Relaxed point defects in YSi2 (P6/mmm)

Each is one defect in a periodic cell, named by the atoms that it adds and removes. Nearby atoms may have rearranged, and its site needn't be the most stable one. Unless it was free, the lattice is the bulk crystal's, which may come from another functional.

Sn in place of one Y atom (Si32SnY15), relaxed in PBEsol:
48
Lattice="-6.1 3.5218 -7.7837 2.0333 -10.5655 0 4.0667 -21.1311 15.5673" pbc="T T T"
Si -4.062 -4.681 -5.865
Si -4.066 -2.346 -5.818
Y -2.033 -3.522 -3.892
Y -4.068 -0.003 -3.892
Si -2.035 -12.915 -1.966
Si -2.036 -8.216 -1.955
Si -2.038 -5.869 -1.966
Si -4.064 -4.7 -1.966
Si -0.017 -9.382 -1.933
Si -2.044 -1.185 -1.918
Y -2.055 -10.571 0
Y -0.006 -7.022 0
Y -2.046 -3.543 0
Sn 0 0 0
Si 2.029 -12.928 1.918
Si -0.01 -11.751 1.918
Si -0.017 -9.382 1.933
Si -0.005 -16.435 1.966
Si -2.031 -15.265 1.966
Si -2.035 -12.915 1.966
Si -2.036 -8.216 1.955
Si 0 -4.697 1.966
Y 0 -14.087 3.892
Y -2.035 -10.569 3.892
Y 2.033 -10.566 3.886
Y 0.002 -7.041 3.892
Si 0 -23.477 5.818
Si 2.036 -19.959 5.828
Si 2.035 -15.26 5.818
Si 2.031 -12.91 5.818
Si 0.005 -11.74 5.818
Si 0.017 -18.793 5.851
Si 0.01 -16.424 5.865
Si -2.029 -15.247 5.865
Y 0.006 -21.153 7.784
Y 2.055 -17.604 7.784
Y 0.012 -14.066 7.784
Y 2.033 -10.566 7.784
Si 2.044 -26.99 9.702
Si 4.064 -23.475 9.749
Si 2.038 -22.305 9.749
Si 2.036 -19.959 9.739
Si 0.017 -18.793 9.717
Si 2.035 -15.26 9.749
Y 4.067 -21.131 11.682
Y 2.035 -17.606 11.675
Si 4.066 -25.828 13.602
Si 4.062 -23.494 13.649

Sn in place of one Si atom (Si31SnY16), relaxed in PBEsol:
48
Lattice="-6.1 3.5218 -7.7837 2.0333 -10.5655 0 4.0667 -21.1311 15.5673" pbc="T T T"
Sn -4.086 -4.685 -5.838
Si -3.992 -2.146 -5.838
Y -2.01 -10.554 -3.872
Si -2.03 -12.898 -1.961
Si -2.068 -5.85 -2.001
Si -4.093 -4.681 -2.006
Si -0.012 -9.402 -1.931
Si -2.024 -8.199 -1.943
Si -2.003 -1.191 -1.946
Y -2.032 -10.591 -0.02
Y -4.054 -7.008 -0.024
Y -0.086 -6.994 -0.038
Y -2.058 -3.551 -0.024
Y -0.02 -0.113 -0.014
Si -0.065 -16.398 1.946
Si -2.068 -15.241 1.946
Si 2.03 -13.008 1.946
Si -2.087 -12.91 1.946
Si 0.003 -11.873 1.946
Si -0.137 -9.557 1.946
Si -1.99 -8.158 1.946
Si -0.03 -4.763 1.946
Y 0.002 -21.157 3.912
Y -2.021 -17.574 3.916
Y 1.947 -17.559 3.93
Y -0.024 -14.116 3.916
Y 2.014 -10.679 3.906
Si 2.021 -19.968 5.823
Si 0.009 -18.765 5.835
Si 2.022 -15.278 5.835
Si 2.064 -12.931 5.838
Si 0.03 -11.757 5.838
Si 0.003 -23.463 5.853
Si -0.034 -16.415 5.893
Si -2.06 -15.246 5.898
Y 0.023 -21.12 7.764
Y 2.026 -17.605 7.763
Y 0.088 -14.014 7.769
Si 2.177 -27.084 9.73
Si 4.147 -23.428 9.73
Si 2.15 -22.241 9.73
Si 2.003 -19.912 9.73
Si -0.054 -18.827 9.73
Si 2.044 -15.192 9.73
Y 4.06 -28.171 11.696
Y 2.122 -24.579 11.69
Si 4.056 -25.844 13.624
Si 4.098 -23.497 13.621
